Relaxed structures from a DFT study of Mg on Ga's site at the Ga core of the 90° Shockley partial in GaAs (F-43m)

They can include metastable forms and reference structures, such as a clean host or a free molecule. Learned potentials proposed many of the starting structures, and made any amorphous part.

The defect in the dipole's cell (As288Ga287Mg, charge -1), relaxed in r2SCAN:
576
Lattice="19.6274 -19.6999 0.0151 21.968 19.6999 -0.0305 0 0 16.0337" pbc="T T T"
As 20.428 -16.828 0.01
Ga 22.721 -15.998 0.008
As 15.683 -13.533 0.011
As 22.622 -13.539 0.006
Ga 18.005 -12.71 0.012
As 17.973 -10.251 0.009
As 10.985 -10.241 0.024
Ga 20.292 -9.434 0.006
As 20.33 -6.975 0.006
As 27.203 -6.987 -0.002
Ga 22.645 -6.15 0.002
Ga 29.506 -6.2 0.017
Ga 8.57 -6.079 0.026
Ga 15.71 -6.138 0.002
As 22.772 -3.69 0
As 29.563 -3.742 0.011
As 8.448 -3.65 0.035
Ga 3.802 -2.867 0.017
Ga 18.194 -2.875 0
As 18.533 -0.429 0
Ga 1.104 0.412 0.022
Ga 7.876 0.458 0.047
As 35.444 2.829 0.005
As 21.138 2.868 -0.005
Ga 16.629 3.737 -0.004
Ga 23.466 3.707 -0.007
Ga 37.758 3.711 -0.011
As 30.603 6.113 0.032
As 16.706 6.176 0.003
As 23.577 6.16 -0.002
Ga 18.997 6.984 -0.003
Ga 25.906 6.975 0.003
Ga 32.941 6.972 0.001
As 12.132 9.409 -0.015
As 19.019 9.432 0.002
As 25.94 9.432 0
Ga 14.427 10.201 0.024
Ga 21.315 10.262 -0.006
Ga 28.264 10.26 0.013
As 21.276 12.717 -0.009
As 28.237 12.714 -0.002
Ga 16.685 13.462 -0.009
Ga 23.58 13.543 -0.01
As 23.463 15.998 -0.02
Ga 18.845 16.798 -0.019
As 3.441 -0.414 0.075
Ga 30.586 3.629 0.086
As 14.402 12.642 0.068
Ga 31.872 -3.015 0.215
Ga 13.862 0.584 0.257
As 32.428 -0.625 0.724
Ga 11.587 0.604 1.252
As 34.72 -0.615 1.743
As 12.341 -3.619 1.925
As 28.792 -0.471 1.948
Ga 24.326 0.429 1.932
As 10.966 2.935 1.889
Ga 8.701 7.012 1.941
As 16.981 -16.818 2.012
Ga 19.287 -15.987 2.015
As 19.172 -13.535 2.012
As 26.039 -13.493 1.99
Ga 14.476 -12.742 2.017
Ga 21.478 -12.715 2.009
As 14.471 -10.264 2.012
As 21.442 -10.26 2.006
As 28.305 -10.256 1.986
Ga 30.614 -9.51 1.999
Ga 9.822 -9.366 2.031
Ga 16.806 -9.433 2.016
Ga 23.742 -9.43 2.006
As 30.606 -7.082 2.006
As 16.849 -6.967 2.021
As 23.773 -6.978 2.004
As 9.843 -6.879 2.013
Ga 19.183 -6.152 2.013
Ga 26.076 -6.171 2
Ga 12.22 -6.059 1.98
As 4.993 -3.668 2.043
As 19.318 -3.693 2.017
As 26.171 -3.714 1.997
Ga 35.104 -3.035 2.008
Ga 21.649 -2.857 2.001
Ga 28.473 -2.929 2.012
Ga 7.315 -2.805 2.046
Ga 14.715 -2.849 2.017
As 21.974 -0.408 1.983
Ga 17.483 0.399 2.028
Ga 39.27 0.43 1.972
As 4.231 2.871 1.999
As 17.71 2.859 2.001
As 24.636 2.876 1.986
Ga 34.156 3.581 2.009
Ga 20.011 3.692 2.001
Ga 27.007 3.676 1.998
Ga 6.479 3.769 1.964
Ga 13.21 3.809 1.96
As 20.123 6.149 2.002
As 27.089 6.144 2.001
As 34.102 6.08 1.996
As 13.268 6.231 1.995
Ga 15.57 6.978 2.007
Ga 22.429 6.985 2.002
Ga 29.437 6.955 2.042
As 15.579 9.415 2.024
As 22.467 9.442 2.002
As 29.467 9.439 2.016
Ga 17.867 10.236 2.007
Ga 24.782 10.272 2.003
As 17.828 12.684 2.007
As 24.755 12.731 1.999
Ga 20.113 13.521 1.997
Ga 27.075 13.573 2.002
As 19.998 15.975 1.985
Ga 22.278 16.814 1.983
As 21.952 19.271 1.986
Ga 32.89 -6.304 2.114
As 15.2 -0.421 2.055
Ga 4.645 0.419 2.066
As 31.708 2.777 2.139
As 32.854 -3.872 2.238
As 7.016 -0.338 2.187
Ga 31.035 0.403 2.453
As 11.743 -0.368 3.604
Ga 11.24 -2.773 3.916
As 38.07 -0.432 3.914
Ga 27.647 0.41 3.903
Ga 35.69 0.417 3.881
Ga 9.855 3.798 3.915
As 9.842 6.232 3.938
As 20.436 -16.826 4.018
Ga 22.73 -15.998 4.02
As 15.679 -13.545 4.016
As 22.618 -13.546 4.013
Ga 18.003 -12.721 4.015
Ga 24.907 -12.716 4.009
As 10.985 -10.257 4.028
As 17.977 -10.263 4.014
As 24.865 -10.27 4.008
Ga 27.16 -9.477 3.996
Ga 13.318 -9.403 4.02
Ga 20.294 -9.442 4.011
As 20.335 -6.985 4.01
As 27.16 -7.042 4.003
As 13.347 -6.929 4.008
Ga 29.468 -6.334 4.01
Ga 22.645 -6.151 4.006
Ga 15.697 -6.118 4.031
Ga 8.684 -5.987 4.021
As 29.463 -3.917 3.999
As 36.232 -3.77 4.032
As 22.769 -3.696 4.002
As 8.707 -3.484 4.018
Ga 3.766 -2.881 4.029
Ga 18.188 -2.856 4.03
Ga 25.079 -2.872 3.997
As 3.433 -0.424 4.018
As 25.349 -0.418 3.972
Ga 1.122 0.418 3.997
Ga 14.037 0.384 4.033
Ga 20.869 0.42 4.021
As 28.148 2.833 4.025
As 14.28 2.86 3.951
As 21.152 2.871 4.002
As 35.414 2.859 3.997
As 7.57 2.998 3.982
Ga 16.573 3.674 3.998
Ga 23.482 3.705 3.995
Ga 37.755 3.698 3.979
As 16.677 6.131 4.009
As 23.594 6.166 4
Ga 12.134 7.009 3.998
Ga 18.974 6.956 4.005
Ga 25.925 6.993 4.002
Ga 32.942 6.953 4.01
As 12.127 9.438 4.007
As 19.007 9.409 4.007
As 25.97 9.461 4.002
Ga 14.435 10.188 4.036
Ga 21.303 10.247 4.006
Ga 28.303 10.311 4.01
As 21.266 12.703 4.002
As 28.311 12.792 3.999
Ga 16.685 13.478 4.019
Ga 23.568 13.53 3.999
As 23.439 15.983 3.995
Ga 18.846 16.816 3.982
As 15.826 -3.654 4.055
As 18.523 -0.409 4.072
Ga 30.569 3.619 4.133
As 30.597 6.103 4.075
As 14.42 12.619 4.078
Ga 31.671 -3.042 4.242
Ga 8.057 0.601 4.272
As 31.156 -0.637 4.769
Ga 10.302 0.584 5.309
As 28.854 -0.619 5.761
As 34.774 -0.48 5.928
Ga 39.246 0.416 5.929
As 10.933 2.913 5.896
As 16.958 -16.829 6.017
Ga 19.272 -16 6.021
As 19.162 -13.545 6.022
As 26.042 -13.505 6.022
Ga 14.515 -12.71 6.025
Ga 21.471 -12.726 6.019
As 21.435 -10.27 6.017
As 28.307 -10.26 5.999
As 14.496 -10.248 6.017
Ga 30.608 -9.488 6.027
Ga 9.823 -9.383 6.032
Ga 16.826 -9.43 6.02
Ga 23.734 -9.44 6.009
As 30.603 -7.056 6.037
As 16.87 -6.973 6.017
As 23.76 -6.991 6.011
As 9.833 -6.894 6.03
Ga 19.2 -6.155 6.016
Ga 26.063 -6.2 6.008
Ga 12.186 -6.054 6.013
As 26.134 -3.753 6.008
As 5.001 -3.696 6.016
As 19.342 -3.7 6.017
As 12.239 -3.567 6.025
Ga 28.43 -3.023 5.984
Ga 21.668 -2.863 6.012
Ga 35.075 -2.944 6.018
Ga 7.319 -2.816 6.004
As 21.991 -0.415 6.016
Ga 24.306 0.442 5.997
As 4.233 2.874 6.011
As 17.692 2.86 6.009
As 24.62 2.887 6.008
Ga 13.224 3.701 5.964
Ga 20.007 3.684 6.003
Ga 26.975 3.705 6.002
Ga 34.234 3.694 6.039
Ga 6.499 3.751 6.013
As 20.12 6.144 6.008
As 13.252 6.154 5.987
As 27.078 6.165 6.014
As 34.156 6.155 6.013
Ga 15.549 6.95 6.015
Ga 8.707 6.999 5.959
Ga 22.43 6.976 6.004
As 15.57 9.394 6.037
As 22.468 9.434 6.007
As 29.46 9.458 6.024
Ga 17.864 10.215 6.011
Ga 24.783 10.26 6.006
As 17.835 12.662 6.011
As 24.752 12.718 6.001
Ga 20.112 13.526 6.004
Ga 27.071 13.551 5.998
As 19.997 15.984 5.993
Ga 22.279 16.823 5.996
As 21.968 19.283 5.966
Ga 32.897 -6.294 6.092
Ga 14.652 -2.788 6.06
As 6.748 -0.405 6.089
Ga 4.468 0.409 6.053
Ga 17.317 0.412 6.067
Ga 29.422 6.982 6.05
As 32.865 -3.859 6.172
As 14.924 -0.334 6.19
As 31.907 2.828 6.153
Ga 32.549 0.446 6.46
As 10.199 -0.389 7.631
Ga 10.823 -2.776 7.919
As 25.511 -0.416 7.937
Ga 27.901 0.424 7.897
Ga 35.926 0.392 7.884
Ga 9.87 3.762 7.917
As 20.43 -16.829 8.026
Ga 22.723 -16 8.025
As 15.685 -13.541 8.03
As 22.623 -13.541 8.022
Ga 18.006 -12.716 8.029
Ga 24.905 -12.678 8.012
As 17.979 -10.258 8.026
As 10.984 -10.246 8.042
As 24.878 -10.234 8.013
Ga 13.322 -9.416 8.018
Ga 20.296 -9.437 8.022
Ga 27.181 -9.434 8.001
As 20.337 -6.98 8.023
As 27.203 -6.986 8.014
As 13.364 -6.946 7.996
Ga 22.65 -6.15 8.018
Ga 29.506 -6.201 8.034
Ga 8.605 -6.108 8.039
Ga 15.714 -6.142 8.019
As 36.22 -3.797 8.005
As 8.506 -3.654 8.04
As 15.847 -3.686 8.014
As 22.783 -3.69 8.016
As 29.563 -3.742 8.028
Ga 3.815 -2.867 8.035
Ga 18.203 -2.871 8.017
Ga 25.096 -2.859 8.009
As 18.533 -0.425 8.015
As 38.219 -0.439 7.966
Ga 1.103 0.412 8.038
Ga 20.852 0.421 7.999
As 35.443 2.827 8.022
As 7.625 2.876 7.996
As 21.14 2.871 8.011
As 28.186 2.863 7.983
As 14.353 2.992 8.004
Ga 16.634 3.742 8.014
Ga 23.469 3.71 8.01
Ga 37.758 3.705 8.006
As 30.603 6.113 8.049
As 9.837 6.2 7.957
As 16.707 6.179 8.02
As 23.581 6.165 8.014
Ga 12.135 6.971 7.989
Ga 18.999 6.987 8.014
Ga 25.911 6.982 8.02
Ga 32.942 6.967 8.019
As 12.13 9.405 8.001
As 19.021 9.434 8.019
As 25.949 9.442 8.017
Ga 14.426 10.199 8.041
Ga 21.318 10.263 8.011
Ga 28.276 10.27 8.03
As 21.279 12.718 8.008
As 28.251 12.732 8.014
Ga 16.683 13.46 8.008
Ga 23.584 13.544 8.007
As 23.473 15.999 7.997
Ga 18.84 16.796 7.998
As 3.443 -0.417 8.093
Ga 7.906 0.39 8.07
Ga 30.586 3.628 8.103
As 14.401 12.639 8.084
Ga 31.872 -3.015 8.232
Ga 13.88 0.607 8.285
As 32.427 -0.625 8.741
Ga 11.637 0.597 9.332
As 34.719 -0.616 9.761
As 12.251 -3.564 9.861
Ga 24.329 0.431 9.948
As 10.963 2.928 9.907
As 16.981 -16.82 10.03
Ga 19.287 -15.988 10.032
As 19.173 -13.537 10.03
As 26.042 -13.502 9.999
Ga 14.477 -12.749 10.032
Ga 21.478 -12.717 10.025
As 14.476 -10.272 10.024
As 21.444 -10.262 10.024
As 28.303 -10.253 10
Ga 30.614 -9.511 10.015
Ga 16.81 -9.438 10.03
Ga 23.743 -9.43 10.02
As 30.605 -7.082 10.023
As 16.855 -6.972 10.033
As 23.775 -6.978 10.021
As 9.834 -6.887 10.043
Ga 19.189 -6.155 10.026
Ga 26.078 -6.171 10.016
Ga 12.19 -6.047 9.966
As 5.028 -3.664 10.049
As 19.332 -3.695 10.024
As 26.174 -3.714 10.015
Ga 35.102 -3.035 10.025
Ga 21.659 -2.857 10.013
Ga 28.475 -2.929 10.029
Ga 14.697 -2.816 9.996
As 28.792 -0.471 9.965
As 21.977 -0.407 9.998
Ga 17.497 0.405 10.048
Ga 39.268 0.428 9.988
As 4.235 2.87 10.014
As 17.714 2.864 10.018
As 24.637 2.877 10.003
Ga 34.155 3.58 10.027
Ga 20.015 3.696 10.019
Ga 27.008 3.677 10.015
Ga 6.489 3.756 9.972
Ga 13.207 3.81 9.984
As 27.089 6.146 10.018
As 34.102 6.079 10.014
As 13.266 6.231 10.015
As 20.126 6.152 10.018
Ga 8.698 7.016 9.952
Ga 15.569 6.977 10.025
Ga 22.433 6.988 10.019
As 15.578 9.414 10.041
As 22.471 9.446 10.018
As 29.466 9.441 10.035
Ga 17.866 10.236 10.024
Ga 24.787 10.275 10.02
As 17.828 12.684 10.023
As 24.763 12.735 10.015
Ga 20.113 13.521 10.013
Ga 27.085 13.575 10.025
As 19.997 15.974 10
Ga 22.278 16.813 9.996
As 21.95 19.27 10
Ga 9.823 -9.376 10.052
Ga 32.889 -6.305 10.131
Ga 7.36 -2.793 10.101
As 15.208 -0.402 10.078
Ga 4.647 0.419 10.081
Ga 29.438 6.955 10.06
As 7.029 -0.336 10.218
As 31.708 2.777 10.156
As 32.852 -3.873 10.256
Ga 31.034 0.402 10.47
As 11.738 -0.356 11.669
Ga 11.244 -2.766 11.943
As 38.071 -0.431 11.932
Ga 27.647 0.411 11.92
Ga 35.691 0.417 11.898
Ga 9.848 3.817 11.926
As 9.838 6.247 11.949
As 20.436 -16.826 12.034
Ga 22.729 -15.996 12.035
As 15.679 -13.545 12.034
As 22.618 -13.545 12.029
Ga 18.003 -12.72 12.031
Ga 24.907 -12.715 12.017
As 10.985 -10.254 12.05
As 17.977 -10.262 12.031
As 24.865 -10.27 12.021
Ga 27.16 -9.476 12.011
Ga 13.316 -9.395 12.017
Ga 20.295 -9.442 12.027
As 20.335 -6.984 12.027
As 27.16 -7.042 12.021
As 13.342 -6.918 11.992
Ga 29.469 -6.333 12.027
Ga 22.646 -6.151 12.022
Ga 15.695 -6.115 12.032
As 29.463 -3.917 12.017
As 36.232 -3.769 12.048
As 15.828 -3.652 12.026
As 22.769 -3.696 12.019
Ga 3.773 -2.879 12.035
Ga 18.189 -2.855 12.021
Ga 25.08 -2.872 12.014
As 3.432 -0.423 12.029
As 25.349 -0.418 11.989
Ga 1.121 0.419 12.009
Ga 20.873 0.42 12.037
As 28.149 2.834 12.042
As 14.282 2.862 11.972
As 21.154 2.872 12.018
As 35.415 2.859 12.014
As 7.565 3.009 12.002
Ga 16.574 3.675 12.017
Ga 23.484 3.706 12.012
Ga 37.755 3.698 11.996
As 16.678 6.133 12.027
As 23.595 6.167 12.017
Ga 12.133 7.014 12.016
Ga 18.975 6.957 12.021
Ga 25.925 6.994 12.02
Ga 32.942 6.956 12.028
As 12.127 9.442 12.024
As 19.008 9.41 12.023
As 25.971 9.463 12.02
Ga 21.304 10.248 12.022
Ga 28.304 10.313 12.032
As 21.268 12.704 12.017
As 28.312 12.794 12.023
Ga 16.685 13.479 12.035
Ga 23.57 13.531 12.015
As 23.444 15.985 12.001
Ga 18.847 16.816 11.998
Ga 8.685 -5.983 12.061
As 8.712 -3.48 12.074
As 18.531 -0.409 12.088
Ga 14.042 0.384 12.066
As 30.597 6.105 12.092
Ga 14.436 10.191 12.053
As 14.42 12.621 12.094
Ga 30.569 3.62 12.15
Ga 31.671 -3.041 12.26
Ga 8.069 0.616 12.303
As 31.156 -0.636 12.787
Ga 10.295 0.632 13.371
As 28.853 -0.619 13.779
As 34.775 -0.479 13.945
Ga 39.248 0.418 13.946
As 10.934 2.958 13.902
As 16.958 -16.827 14.034
Ga 19.272 -15.999 14.037
As 19.162 -13.543 14.039
As 26.037 -13.489 14.035
Ga 14.513 -12.7 14.037
Ga 21.471 -12.724 14.035
As 21.434 -10.268 14.035
As 28.307 -10.255 14.016
As 14.49 -10.236 14.025
Ga 30.609 -9.484 14.045
Ga 16.821 -9.424 14.032
Ga 23.734 -9.441 14.025
As 16.863 -6.967 14.028
As 23.759 -6.991 14.029
Ga 19.194 -6.152 14.029
Ga 26.062 -6.2 14.026
Ga 12.21 -6.036 14.006
As 26.132 -3.753 14.027
As 4.979 -3.695 14.026
As 19.329 -3.697 14.025
As 12.316 -3.585 13.979
Ga 28.428 -3.023 14.002
Ga 21.659 -2.864 14.026
Ga 35.077 -2.943 14.035
Ga 14.671 -2.815 14.038
As 21.99 -0.416 14.034
Ga 24.305 0.441 14.014
As 4.226 2.878 14.026
As 17.692 2.856 14.025
As 24.62 2.886 14.025
Ga 13.229 3.713 13.983
Ga 20.006 3.682 14.02
Ga 26.975 3.705 14.019
Ga 6.485 3.774 14.025
As 20.119 6.143 14.025
As 13.257 6.164 14.005
As 27.078 6.165 14.032
As 34.156 6.158 14.03
Ga 8.706 7.005 13.976
Ga 15.552 6.956 14.032
Ga 22.429 6.974 14.021
As 22.465 9.432 14.023
As 29.462 9.459 14.043
Ga 17.866 10.218 14.028
Ga 24.78 10.258 14.023
As 17.836 12.664 14.027
As 24.747 12.716 14.018
Ga 20.114 13.527 14.019
Ga 27.065 13.553 14.02
As 20 15.985 14.007
Ga 22.282 16.824 14.007
As 21.97 19.284 13.981
Ga 9.823 -9.364 14.053
As 30.604 -7.054 14.054
As 9.842 -6.877 14.062
Ga 32.898 -6.292 14.109
Ga 7.289 -2.816 14.067
As 6.737 -0.394 14.105
Ga 4.465 0.411 14.065
Ga 17.319 0.408 14.085
Ga 34.235 3.697 14.056
Ga 29.422 6.985 14.067
As 15.573 9.399 14.054
As 32.866 -3.857 14.19
As 14.938 -0.355 14.205
As 31.908 2.829 14.17
Ga 32.55 0.447 14.477
As 10.1 -0.336 15.633
Ga 27.899 0.423 15.915
Ga 35.928 0.393 15.901
Ga 9.865 3.77 15.935
Ga 24.903 -12.674 16.031
As 24.878 -10.23 16.032
Ga 13.322 -9.406 16.033
Ga 27.182 -9.435 16.02
As 13.363 -6.941 16.011
As 36.224 -3.796 16.022
As 15.845 -3.685 16.03
Ga 25.088 -2.86 16.026
Mg 10.873 -2.764 15.968
As 25.509 -0.417 15.955
As 38.222 -0.438 15.983
Ga 20.849 0.418 16.017
As 7.603 2.923 16.012
As 28.185 2.862 16
As 14.351 2.976 16.017
As 9.836 6.208 15.975
Ga 12.135 6.976 16.006
